Relaxed crystal structures

Zn3Al2Te6 (R3), relaxed in r2SCAN:
{"group": "R3", "cell": {"a": 7.427, "c": 21.006}, "sites": [["Zn", "9b", 0.0062, 0.316, 0], ["Al", "3a", 0, 0, 0.1641], ["Al", "3a", 0, 0, 0.5001], ["Te", "3a", 0, 0, 0.2907], ["Te", "3a", 0, 0, 0.6269], ["Te", "3a", 0, 0, 0.9475], ["Te", "9b", 0.008, 0.3401, 0.4596]]}
